Relaxed point defects in Mg4Sb2O9 (P-3c1)

Each is one defect in a periodic cell, named by the atoms that it adds and removes. Nearby atoms may have rearranged, and its site needn't be the most stable one. Unless it was free, the lattice is the bulk crystal's, which may come from another functional.

One Mg vacancy (Mg31O72Sb16, charge -2), loosely relaxed in r2SCAN:
119
Lattice="10.3376 0 0 5.1688 8.9527 0 0 0 13.963" pbc="T T T"
Mg 5.174 2.986 0.247
Mg 7.749 7.463 0.248
Mg 12.923 7.455 0.248
Mg 10.339 2.984 0.282
O 3.424 0.13 1.185
O 8.584 0.123 1.161
O 0.987 1.426 1.171
O 6.155 1.447 1.185
O 3.355 2.895 1.161
O 8.498 2.908 1.169
O 6.008 4.608 1.173
O 11.194 4.617 1.171
O 3.572 5.921 1.176
O 8.739 5.936 1.161
O 5.927 7.378 1.175
O 11.099 7.376 1.184
Sb 5.17 0 2.019
Sb 2.602 4.468 2.034
Sb 7.751 4.493 2.023
Sb 15.491 8.943 2.037
Mg 2.557 1.506 2.626
Mg 7.779 1.511 2.627
Mg 10.341 5.938 2.627
Mg 5.172 5.968 2.616
O 1.501 0 3.482
O 9.571 1.209 3.455
O 4.434 1.286 3.485
O 1.924 3.211 3.456
O 7.007 3.182 3.482
O 4.087 4.504 3.485
O 9.174 4.54 3.455
O 6.983 5.758 3.486
O 12.173 5.774 3.483
O 4.443 7.636 3.485
O 9.592 7.672 3.486
O 11.82 8.947 3.485
Mg 5.168 3.024 4.376
Mg 7.72 7.439 4.376
Mg 12.958 7.444 4.375
Sb 5.17 0 4.958
Sb 10.342 0.093 4.952
Sb 7.831 4.423 4.967
Sb 12.841 4.433 4.957
O 5.917 1.575 5.795
O 3.576 3.025 5.786
O 6.035 4.349 5.774
O 13.669 6.026 5.773
O 8.516 6.06 5.786
O 6.138 7.532 5.774
O 11.329 7.516 5.795
O 8.6 8.813 5.794
O 13.756 8.821 5.787
O 11.159 1.487 5.939
O 8.633 3.02 5.941
O 11.225 4.442 5.94
Mg 2.612 1.485 6.747
Mg 7.733 1.473 6.747
Mg 5.169 5.97 6.661
Mg 10.332 5.994 6.747
Mg 10.339 2.983 7.03
Mg 5.173 3.006 7.196
Mg 12.939 7.446 7.196
Mg 7.733 7.453 7.196
O 1.793 0.101 8.232
O 6.925 0.117 8.184
O 4.19 1.461 8.184
O 9.343 1.462 8.193
O 1.818 2.883 8.194
O 6.944 2.874 8.233
O 4.33 4.613 8.172
O 9.518 4.608 8.194
O 6.763 5.921 8.172
O 11.939 5.979 8.233
O 4.414 7.374 8.173
O 9.562 7.374 8.184
Sb 0.008 0.012 8.975
Sb 5.17 0 8.988
Sb 7.76 4.464 8.972
Sb 12.908 4.477 8.974
Mg 2.583 1.499 9.592
Mg 7.76 1.491 9.592
Mg 5.169 5.969 9.56
Mg 10.334 5.963 9.592
O 3.693 0.005 10.476
O 0.74 1.282 10.48
O 5.912 1.276 10.476
O 3.328 3.196 10.473
O 8.494 3.196 10.48
O 6.277 4.484 10.472
O 11.443 4.476 10.48
O 3.329 5.752 10.471
O 8.49 5.76 10.473
O 5.902 7.67 10.472
O 11.071 7.672 10.476
O 14.026 8.95 10.473
Mg 5.173 2.988 11.348
Mg 7.749 7.462 11.348
Mg 12.924 7.456 11.348
Mg 10.338 2.984 11.362
Sb 10.336 0 11.946
Sb 2.586 4.475 11.946
Sb 7.754 4.478 11.948
Sb 5.169 0 11.954
O 4.403 1.583 12.762
O 9.572 1.583 12.762
O 6.763 3.019 12.754
O 11.935 3.022 12.762
O 9.507 4.349 12.762
O 4.343 4.35 12.757
O 6.984 6.063 12.757
O 12.157 6.063 12.755
O 9.35 7.497 12.762
O 14.518 7.494 12.757
O 6.926 8.823 12.755
O 12.092 8.825 12.762
Mg 2.581 1.494 13.737
Mg 7.758 1.494 13.738
Mg 5.169 5.969 13.734
Mg 10.339 5.964 13.738

One Sb vacancy (Mg32O72Sb15, charge -5), loosely relaxed in r2SCAN:
119
Lattice="10.3376 0 0 5.1688 8.9527 0 0 0 13.963" pbc="T T T"
Mg 5.171 2.985 0.205
Mg 10.328 2.925 0.336
Mg 7.707 7.499 0.336
Mg 12.978 7.48 0.336
O 8.351 0.138 1.068
O 1.118 1.655 1.07
O 6.04 7.165 1.066
O 3.467 0.124 1.172
O 6.066 1.512 1.153
O 3.45 2.945 1.153
O 8.497 2.94 1.171
O 5.997 4.498 1.152
O 11.19 4.643 1.189
O 3.543 5.888 1.171
O 8.766 5.893 1.189
O 11.06 7.366 1.19
Sb 5.201 0.042 2.006
Sb 2.607 4.426 2.008
Sb 7.701 4.482 2.009
Mg 2.267 1.296 2.517
Mg 8.082 1.31 2.517
Mg 5.161 6.344 2.515
Mg 10.339 5.968 2.602
O 6.653 0.003 3.5
O 4.422 1.271 3.506
O 1.848 3.19 3.5
O 7.027 3.191 3.507
O 4.062 4.489 3.506
O 9.24 4.492 3.518
O 7.01 5.759 3.5
O 12.165 5.754 3.519
O 9.611 7.658 3.519
O 1.634 0.014 3.759
O 9.508 1.406 3.761
O 4.366 7.53 3.76
Mg 5.17 2.984 4.299
Mg 10.343 2.974 4.423
Mg 7.744 7.462 4.424
Mg 12.93 7.468 4.423
Sb 5.171 8.951 4.801
Sb 5.176 0.009 4.944
Sb 2.592 4.466 4.943
Sb 7.742 4.477 4.942
O 5.947 1.587 5.796
O 3.572 3.01 5.796
O 11.182 4.346 5.808
O 5.992 4.355 5.796
O 8.513 6.049 5.808
O 11.322 7.51 5.808
O 11.069 1.571 5.888
O 8.712 3.111 5.898
O 13.627 5.989 5.899
O 6.165 7.534 5.89
O 8.677 8.806 5.899
O 13.782 8.8 5.889
Mg 2.547 1.462 6.68
Mg 7.8 1.475 6.68
Mg 5.162 6.016 6.68
Mg 10.339 5.969 6.711
Mg 5.17 2.984 7.171
Mg 10.346 2.954 7.206
Mg 7.725 7.469 7.207
Mg 12.946 7.482 7.206
O 1.768 0.128 8.231
O 6.914 0.127 8.18
O 4.177 1.468 8.179
O 9.344 1.467 8.23
O 1.823 2.902 8.18
O 6.98 2.884 8.18
O 4.353 4.602 8.18
O 9.53 4.601 8.182
O 6.772 5.924 8.18
O 11.927 5.952 8.181
O 4.397 7.358 8.231
O 9.559 7.353 8.182
Sb 0.001 0 9.028
Sb 7.764 4.467 8.972
Sb 12.927 4.49 8.971
Sb 10.325 8.949 8.971
Mg 2.576 1.502 9.583
Mg 7.75 1.48 9.583
Mg 5.182 5.972 9.583
Mg 10.339 5.969 9.573
O 5.886 1.287 10.432
O 3.341 3.213 10.432
O 8.513 3.188 10.446
O 6.281 4.454 10.432
O 11.447 4.489 10.436
O 8.503 5.749 10.436
O 13.659 5.779 10.445
O 11.066 7.668 10.437
O 8.843 8.94 10.446
O 8.857 0.008 10.482
O 0.748 1.28 10.481
O 5.905 7.666 10.482
Mg 5.169 2.984 11.326
Mg 10.367 2.98 11.37
Mg 7.736 7.438 11.37
Mg 12.913 7.488 11.37
Sb 5.129 0.001 11.934
Sb 7.773 4.441 11.933
Sb 2.606 4.512 11.933
Sb 0.001 0 12.048
O 4.365 1.604 12.703
O 9.538 1.623 12.701
O 6.768 2.978 12.702
O 11.967 3.058 12.685
O 4.376 4.373 12.702
O 9.53 4.351 12.734
O 7.005 6.014 12.687
O 12.144 6.077 12.734
O 14.502 7.447 12.699
O 9.342 7.478 12.734
O 6.976 8.836 12.7
O 12.045 8.834 12.686
Mg 7.731 1.434 13.775
Mg 2.548 1.542 13.775
Mg 5.231 5.978 13.774
Mg 10.338 5.968 13.752

One Sb vacancy (Mg32O72Sb15, charge -4, atomic moments summing to 0.8 μB), loosely relaxed in r2SCAN:
119
Lattice="10.3376 0 0 5.1688 8.9527 0 0 0 13.963" pbc="T T T"
Mg 5.166 2.984 0.229
Mg 10.322 2.949 0.301
Mg 7.726 7.484 0.306
Mg 12.965 7.477 0.308
O 8.374 0.154 1.076
O 1.111 1.634 1.083
O 6.038 7.167 1.083
O 3.458 0.123 1.164
O 6.096 1.489 1.162
O 3.4 2.918 1.171
O 8.498 2.936 1.162
O 5.991 4.537 1.175
O 11.19 4.628 1.189
O 3.547 5.893 1.163
O 8.758 5.897 1.19
O 11.073 7.372 1.19
Sb 5.186 0.033 2.017
Sb 2.607 4.449 2.024
Sb 7.715 4.474 2.021
Mg 8.035 1.346 2.549
Mg 5.161 6.279 2.547
Mg 2.33 1.326 2.554
Mg 10.338 5.969 2.608
O 6.649 0.003 3.493
O 4.415 1.274 3.499
O 1.848 3.193 3.496
O 7.028 3.186 3.501
O 4.069 4.493 3.499
O 9.239 4.49 3.512
O 7.013 5.756 3.498
O 12.168 5.757 3.511
O 9.608 7.662 3.511
O 1.635 0.015 3.731
O 9.518 1.408 3.728
O 4.367 7.536 3.726
Mg 5.171 2.984 4.314
Mg 10.34 2.969 4.428
Mg 7.739 7.467 4.425
Mg 12.939 7.471 4.424
Sb 0.002 0 4.784
Sb 2.589 4.467 4.948
Sb 5.179 0.008 4.951
Sb 7.745 4.477 4.952
O 5.947 1.589 5.789
O 3.573 3.01 5.788
O 11.181 4.349 5.804
O 5.99 4.354 5.79
O 8.516 6.05 5.804
O 11.323 7.506 5.802
O 11.069 1.571 5.874
O 8.716 3.105 5.89
O 13.631 5.994 5.887
O 6.165 7.535 5.873
O 8.674 8.807 5.889
O 13.782 8.8 5.871
Mg 2.545 1.462 6.678
Mg 7.801 1.472 6.679
Mg 5.165 6.019 6.679
Mg 10.339 5.969 6.717
Mg 5.17 2.984 7.178
Mg 10.347 2.955 7.205
Mg 7.725 7.468 7.203
Mg 12.945 7.483 7.203
O 1.77 0.128 8.224
O 6.914 0.127 8.179
O 4.178 1.467 8.18
O 9.342 1.468 8.224
O 1.824 2.903 8.181
O 6.979 2.885 8.181
O 4.35 4.602 8.181
O 9.528 4.6 8.187
O 6.771 5.923 8.179
O 11.929 5.951 8.185
O 4.396 7.356 8.224
O 9.558 7.354 8.186
Sb 0.001 0 9.006
Sb 7.762 4.467 8.974
Sb 12.927 4.489 8.976
Sb 10.326 8.95 8.971
Mg 2.58 1.501 9.578
Mg 7.748 1.482 9.577
Mg 5.18 5.969 9.578
Mg 10.338 5.969 9.576
O 5.891 1.284 10.444
O 3.336 3.208 10.446
O 6.279 4.46 10.445
O 11.445 4.488 10.448
O 8.5 5.751 10.446
O 11.067 7.669 10.446
O 8.856 0.005 10.476
O 0.746 1.281 10.476
O 8.506 3.187 10.455
O 13.663 5.773 10.456
O 5.906 7.667 10.475
O 8.847 8.945 10.455
Mg 5.169 2.984 11.335
Mg 10.359 2.981 11.361
Mg 7.74 7.445 11.363
Mg 12.915 7.48 11.364
Sb 2.599 4.502 11.934
Sb 7.768 4.452 11.933
Sb 10.311 8.952 11.935
Sb 10.336 -0.001 12
O 4.378 1.597 12.72
O 9.555 1.612 12.716
O 6.764 2.997 12.722
O 11.956 3.048 12.707
O 4.36 4.36 12.726
O 9.525 4.352 12.74
O 7.002 6.026 12.706
O 12.147 6.072 12.742
O 9.344 7.484 12.742
O 14.507 7.466 12.716
O 6.955 8.828 12.717
O 12.058 8.829 12.705
Mg 2.567 1.512 13.744
Mg 7.739 1.462 13.749
Mg 10.34 5.969 13.748
Mg 5.205 5.977 13.754

One interstitial O atom (Mg32O73Sb16, charge -2), loosely relaxed in r2SCAN:
121
Lattice="10.3376 0 0 5.1688 8.9527 0 0 0 13.963" pbc="T T T"
O 5.759 0.812 0.112
Mg 12.913 7.469 0.196
Mg 5.193 2.881 0.342
Mg 10.306 2.998 0.26
Mg 7.752 7.487 0.28
O 3.348 0.146 1.248
O 8.512 0.161 1.219
O 0.929 1.462 1.214
O 3.284 2.9 1.181
O 8.483 2.895 1.222
O 11.154 4.615 1.211
O 6.031 4.652 1.227
O 3.568 5.935 1.204
O 8.741 5.944 1.202
O 5.898 7.397 1.214
O 11.115 7.372 1.252
Sb 5.192 0.138 1.924
Sb 10.28 0.013 2.034
Sb 12.91 4.484 2.021
O 5.86 1.991 2.095
Sb 7.778 4.505 2.064
Mg 2.541 1.475 2.626
Mg 5.174 5.979 2.63
Mg 10.357 6.036 2.626
Mg 7.725 1.537 2.713
O 9.577 1.3 3.527
O 12.175 3.201 3.504
O 4.083 4.452 3.483
O 9.285 4.542 3.522
O 7.023 5.805 3.524
O 12.207 5.752 3.51
O 9.595 7.658 3.509
O 14.729 7.679 3.505
O 6.599 8.949 3.506
O 11.806 8.931 3.523
O 7.152 3.281 3.617
O 4.191 1.174 3.682
Mg 5.228 2.843 4.084
Mg 10.341 3.017 4.4
Mg 7.77 7.498 4.389
Mg 12.896 7.463 4.397
Sb 10.335 0.002 4.989
Sb 2.622 4.462 4.98
Sb 7.775 4.52 5.033
Sb 10.302 8.926 4.968
O 5.953 1.57 5.751
O 11.112 1.582 5.802
O 3.575 3.023 5.82
O 8.774 3.055 5.842
O 6.027 4.381 5.832
O 11.202 4.357 5.813
O 8.546 6.087 5.84
O 13.701 6.062 5.792
O 6.153 7.504 5.805
O 11.335 7.5 5.816
O 13.758 8.832 5.815
O 8.587 8.776 5.881
Mg 2.615 1.481 6.762
Mg 7.743 1.5 6.755
Mg 5.174 5.97 6.755
Mg 10.365 5.986 6.774
Mg 5.183 2.972 7.159
Mg 10.354 2.986 7.237
Mg 12.917 7.481 7.244
Mg 7.789 7.466 7.264
O 1.766 0.135 8.185
O 6.916 0.136 8.219
O 4.219 1.452 8.206
O 9.364 1.456 8.185
O 1.825 2.886 8.19
O 7 2.9 8.189
O 4.351 4.606 8.176
O 9.523 4.603 8.207
O 6.785 5.934 8.203
O 11.955 5.93 8.188
O 4.421 7.374 8.182
O 9.598 7.363 8.21
Sb 0.024 0.006 9.002
Sb 2.598 4.47 8.994
Sb 7.767 4.472 9.017
Sb 10.337 8.941 9.104
Mg 2.622 1.48 9.63
Mg 7.753 1.477 9.611
Mg 5.188 5.973 9.596
Mg 10.347 5.986 9.62
O 14.07 8.934 10.443
O 0.757 1.285 10.488
O 5.944 1.301 10.533
O 3.319 3.222 10.451
O 8.496 3.187 10.495
O 6.277 4.48 10.487
O 11.447 4.482 10.481
O 3.347 5.75 10.465
O 8.5 5.749 10.5
O 5.95 7.668 10.474
O 11.072 7.655 10.495
O 8.863 8.948 10.476
Mg 12.925 7.419 11.26
Mg 5.146 2.998 11.35
Mg 10.344 2.984 11.369
Mg 7.828 7.501 11.385
Sb 2.592 4.466 11.964
Sb 7.746 4.482 11.974
Sb 5.177 8.927 11.951
Sb 5.266 0.118 12.19
O 4.145 1.696 12.52
O 12.352 8.752 12.53
O 9.586 1.569 12.771
O 6.758 3.026 12.787
O 11.895 3.045 12.778
O 9.496 4.348 12.792
O 4.341 4.367 12.781
O 12.157 6.039 12.775
O 7.009 6.072 12.789
O 9.383 7.538 12.811
O 14.578 7.456 12.771
O 6.91 8.817 12.797
Mg 7.746 1.434 13.659
Mg 2.547 1.507 13.714
Mg 5.186 5.951 13.748
Mg 10.34 5.989 13.752

One interstitial Sb atom (Mg32O72Sb17, charge +5), loosely relaxed in r2SCAN:
121
Lattice="10.3376 0 0 5.1688 8.9527 0 0 0 13.963" pbc="T T T"
Mg 10.362 2.954 0.189
Mg 7.738 7.45 0.189
Mg 12.945 7.473 0.188
O 3.427 0.152 1.23
O 8.57 0.152 1.191
O 1.041 1.452 1.194
O 5.983 1.557 1.229
O 8.505 2.868 1.224
O 3.552 2.988 1.231
O 6.004 4.376 1.223
O 11.096 4.582 1.238
O 3.61 5.906 1.229
O 8.78 6 1.237
O 5.929 7.324 1.194
O 11.168 7.293 1.236
Sb 7.905 4.505 2.001
Sb 12.825 4.569 2.004
Sb 10.316 8.797 2.001
Sb 5.18 8.946 1.985
Sb 5.181 2.974 2.358
Mg 7.874 1.411 2.646
Mg 2.478 1.426 2.655
Mg 10.345 5.958 2.696
Mg 5.186 6.094 2.654
O 4.412 1.529 3.441
O 6.829 3.042 3.426
O 4.306 4.369 3.43
O 6.569 0.038 3.471
O 9.655 1.284 3.473
O 1.939 3.243 3.477
O 9.215 4.418 3.518
O 7.027 5.649 3.47
O 12.249 5.753 3.52
O 9.576 7.713 3.518
O 14.741 7.701 3.474
O 6.643 8.898 3.476
Mg 10.335 2.935 4.403
Mg 7.73 7.478 4.402
Mg 12.967 7.47 4.399
Mg 5.162 2.974 4.952
Sb 5.175 8.945 4.988
Sb 7.806 4.539 5.079
Sb 12.834 4.476 5.087
Sb 10.387 8.866 5.081
O 8.696 2.984 5.735
O 13.744 6.023 5.737
O 8.593 8.876 5.734
O 11.118 1.587 5.764
O 11.069 4.341 5.764
O 8.572 6.135 5.762
O 11.382 7.404 5.763
O 6.17 7.477 5.763
O 13.746 8.818 5.763
O 5.936 1.495 5.892
O 3.504 3.064 5.9
O 6.078 4.371 5.893
Mg 2.562 1.48 6.806
Mg 7.778 1.461 6.804
Mg 5.186 5.986 6.804
Mg 10.341 5.962 6.814
Mg 10.335 2.96 7.28
Mg 7.75 7.466 7.279
Mg 12.947 7.452 7.277
Mg 5.179 2.977 7.555
O 9.505 4.606 8.148
O 11.939 5.909 8.145
O 9.59 7.367 8.146
O 1.752 0.127 8.166
O 6.928 0.104 8.171
O 4.171 1.424 8.213
O 9.356 1.435 8.167
O 1.811 2.895 8.174
O 7.025 2.88 8.215
O 4.336 4.623 8.215
O 6.786 5.928 8.172
O 4.42 7.365 8.166
Sb 7.778 4.491 8.998
Sb 12.902 4.472 8.997
Sb 5.175 8.943 8.987
Sb 10.356 8.919 8.998
Mg 2.583 1.464 9.607
Mg 7.784 1.485 9.606
Mg 5.165 5.978 9.606
Mg 10.345 5.96 9.607
O 5.929 1.246 10.451
O 0.755 1.268 10.472
O 3.303 3.19 10.451
O 8.528 3.205 10.462
O 6.3 4.493 10.452
O 11.433 4.474 10.486
O 8.514 5.763 10.486
O 13.642 5.761 10.462
O 11.09 7.644 10.485
O 5.912 7.658 10.472
O 8.87 8.913 10.462
O 14.035 8.952 10.473
Mg 5.178 2.976 11.082
Mg 10.358 2.971 11.332
Mg 7.753 7.445 11.332
Mg 12.929 7.463 11.332
Sb 7.791 4.465 11.917
Sb 12.919 4.493 11.917
Sb 5.179 8.942 11.912
Sb 10.33 8.921 11.915
O 4.34 1.555 12.676
O 6.827 2.957 12.672
O 4.369 4.409 12.674
O 9.645 1.578 12.771
O 12.001 3.054 12.837
O 9.505 4.322 12.809
O 7.004 5.979 12.839
O 12.188 6.049 12.809
O 9.351 7.509 12.809
O 14.494 7.537 12.77
O 6.907 8.76 12.771
O 12.036 8.844 12.837
Mg 2.551 1.412 13.606
Mg 7.85 1.482 13.601
Mg 5.138 6.03 13.607
Mg 5.18 2.974 13.651
Mg 10.348 5.96 13.652

One interstitial Sb atom (Mg32O72Sb17, charge +3), loosely relaxed in r2SCAN:
121
Lattice="10.3376 0 0 5.1688 8.9527 0 0 0 13.963" pbc="T T T"
Mg 10.324 2.951 0.194
Mg 7.735 7.47 0.196
Mg 12.937 7.454 0.192
O 3.301 2.965 1.13
O 6.083 4.587 1.145
O 3.43 0.143 1.216
O 8.577 0.13 1.181
O 1.001 1.44 1.186
O 6.117 1.355 1.156
O 8.478 2.882 1.212
O 11.059 4.58 1.209
O 3.582 5.89 1.212
O 8.777 6.013 1.208
O 5.919 7.345 1.184
O 11.159 7.269 1.21
Sb 7.887 4.536 1.997
Sb 12.787 4.545 1.995
Sb 10.327 8.778 2.002
Sb 5.165 8.94 1.995
Sb 5.165 2.967 2.308
Mg 2.482 1.418 2.636
Mg 7.843 1.415 2.628
Mg 5.163 6.067 2.629
Mg 10.332 5.952 2.663
O 6.591 0.004 3.476
O 4.376 1.311 3.544
O 9.635 1.28 3.477
O 6.983 3.114 3.538
O 1.887 3.213 3.469
O 9.238 4.444 3.498
O 4.124 4.478 3.537
O 7.014 5.686 3.471
O 12.183 5.761 3.497
O 9.571 7.649 3.5
O 14.728 7.688 3.477
O 6.632 8.894 3.479
Mg 10.344 2.949 4.396
Mg 7.723 7.444 4.398
Mg 12.928 7.465 4.398
Mg 5.163 2.969 4.878
Sb 7.78 4.478 5.026
Sb 12.885 4.482 5.022
Sb 5.161 8.937 4.977
Sb 10.329 8.897 5.027
O 11.111 1.57 5.765
O 8.736 2.993 5.779
O 11.125 4.336 5.763
O 8.534 6.075 5.765
O 13.693 6.051 5.781
O 11.336 7.447 5.767
O 6.146 7.471 5.766
O 8.564 8.815 5.782
O 13.737 8.819 5.768
O 5.913 1.504 5.892
O 3.519 3.051 5.891
O 6.053 4.353 5.892
Mg 2.557 1.47 6.781
Mg 7.763 1.464 6.781
Mg 5.166 5.977 6.782
Mg 10.332 5.954 6.764
Mg 10.327 2.964 7.245
Mg 12.925 7.448 7.247
Mg 7.741 7.454 7.248
Mg 5.161 2.971 7.473
O 9.5 4.601 8.147
O 11.919 5.913 8.146
O 9.573 7.352 8.149
O 1.741 0.118 8.167
O 6.922 0.103 8.173
O 4.159 1.426 8.207
O 9.344 1.437 8.166
O 1.798 2.882 8.17
O 7.001 2.876 8.207
O 4.326 4.613 8.207
O 6.766 5.93 8.171
O 4.402 7.363 8.168
Sb 7.765 4.484 8.98
Sb 12.888 4.468 8.979
Sb 5.163 8.943 8.984
Sb 10.34 8.914 8.98
Mg 2.568 1.462 9.595
Mg 7.766 1.48 9.595
Mg 5.152 5.975 9.596
Mg 10.33 5.957 9.582
O 5.912 1.246 10.439
O 3.29 3.186 10.438
O 6.282 4.487 10.438
O 13.626 5.758 10.45
O 0.736 1.267 10.468
O 8.507 3.2 10.454
O 11.417 4.471 10.464
O 8.5 5.758 10.465
O 11.073 7.642 10.467
O 5.898 7.659 10.468
O 8.856 8.915 10.455
O 14.022 8.946 10.467
Mg 5.162 2.974 11.087
Mg 10.338 2.97 11.329
Mg 7.742 7.444 11.331
Mg 12.914 7.458 11.329
Sb 7.769 4.469 11.906
Sb 12.9 4.483 11.905
Sb 10.323 8.923 11.91
Sb 15.5 8.943 11.92
O 4.336 1.563 12.671
O 6.796 2.965 12.667
O 4.354 4.404 12.658
O 9.594 1.572 12.766
O 11.942 3.036 12.769
O 9.485 4.327 12.788
O 6.995 6.023 12.772
O 12.166 6.039 12.787
O 9.342 7.506 12.788
O 14.498 7.513 12.763
O 6.9 8.789 12.766
O 12.056 8.814 12.772
Mg 2.535 1.457 13.644
Mg 7.789 1.46 13.644
Mg 5.159 6.012 13.642
Mg 5.155 2.986 13.678
Mg 10.332 5.956 13.672

One interstitial Sb atom (Mg32O72Sb17, charge +4, atomic moments summing to 0.9 μB), loosely relaxed in r2SCAN:
121
Lattice="10.3376 0 0 5.1688 8.9527 0 0 0 13.963" pbc="T T T"
Mg 10.334 2.949 0.187
Mg 7.726 7.458 0.186
Mg 12.935 7.461 0.186
O 3.419 0.144 1.215
O 8.563 0.141 1.183
O 1.014 1.444 1.184
O 6.042 1.457 1.188
O 8.483 2.874 1.214
O 3.418 2.968 1.184
O 6.032 4.483 1.186
O 11.063 4.578 1.219
O 3.587 5.896 1.214
O 8.774 6.012 1.217
O 5.914 7.331 1.183
O 11.159 7.276 1.217
Sb 7.89 4.525 1.988
Sb 12.794 4.555 1.99
Sb 10.313 8.784 1.991
Sb 5.164 8.941 1.987
Sb 5.163 2.969 2.335
Mg 2.473 1.42 2.637
Mg 7.85 1.416 2.635
Mg 5.165 6.076 2.635
Mg 10.332 5.955 2.68
O 6.574 0.018 3.465
O 9.636 1.281 3.47
O 4.394 1.428 3.481
O 6.881 3.076 3.481
O 1.901 3.225 3.464
O 4.211 4.407 3.478
O 9.216 4.426 3.501
O 7.014 5.668 3.464
O 12.213 5.754 3.502
O 9.565 7.683 3.503
O 14.727 7.691 3.47
O 6.632 8.895 3.471
Mg 10.334 2.94 4.394
Mg 7.718 7.46 4.394
Mg 12.942 7.465 4.394
Mg 5.163 2.971 4.917
Sb 7.78 4.507 5.045
Sb 12.86 4.47 5.043
Sb 5.163 8.94 4.974
Sb 10.352 8.887 5.044
O 11.107 1.576 5.76
O 8.71 2.988 5.751
O 11.096 4.337 5.756
O 13.713 6.033 5.751
O 8.547 6.102 5.756
O 11.351 7.427 5.758
O 6.151 7.473 5.761
O 8.572 8.844 5.751
O 13.736 8.816 5.76
O 5.919 1.497 5.893
O 3.509 3.052 5.892
O 6.059 4.363 5.893
Mg 2.552 1.473 6.788
Mg 7.766 1.46 6.788
Mg 5.17 5.981 6.789
Mg 10.331 5.955 6.781
Mg 10.325 2.961 7.255
Mg 12.929 7.447 7.255
Mg 7.74 7.459 7.255
Mg 5.162 2.972 7.509
O 9.495 4.601 8.143
O 11.922 5.909 8.141
O 9.575 7.357 8.142
O 1.74 0.12 8.162
O 6.92 0.1 8.168
O 4.157 1.423 8.207
O 9.344 1.434 8.162
O 1.797 2.885 8.168
O 7.005 2.875 8.207
O 4.324 4.616 8.208
O 6.769 5.929 8.168
O 4.403 7.362 8.163
Sb 7.762 4.484 8.982
Sb 12.888 4.467 8.982
Sb 5.163 8.941 8.981
Sb 10.341 8.915 8.983
Mg 2.569 1.46 9.597
Mg 7.768 1.481 9.597
Mg 5.15 5.974 9.597
Mg 10.33 5.956 9.589
O 5.913 1.243 10.441
O 3.289 3.185 10.441
O 6.284 4.487 10.442
O 0.738 1.266 10.465
O 8.509 3.201 10.454
O 11.419 4.469 10.472
O 8.499 5.756 10.471
O 13.626 5.756 10.453
O 11.074 7.641 10.471
O 5.897 7.656 10.465
O 8.856 8.91 10.454
O 14.021 8.947 10.465
Mg 5.162 2.972 11.082
Mg 10.34 2.968 11.326
Mg 7.739 7.441 11.326
Mg 12.914 7.458 11.326
Sb 7.77 4.463 11.91
Sb 12.904 4.485 11.909
Sb 5.162 8.94 11.911
Sb 10.319 8.92 11.908
O 4.331 1.556 12.67
O 6.803 2.959 12.669
O 4.353 4.402 12.667
O 9.611 1.573 12.763
O 11.965 3.043 12.802
O 9.487 4.322 12.793
O 6.991 5.998 12.803
O 12.168 6.042 12.793
O 9.338 7.504 12.792
O 14.487 7.523 12.762
O 6.895 8.772 12.763
O 12.038 8.828 12.802
Mg 2.539 1.428 13.621
Mg 7.811 1.471 13.621
Mg 5.137 6.017 13.62
Mg 5.161 2.974 13.668
Mg 10.331 5.956 13.659
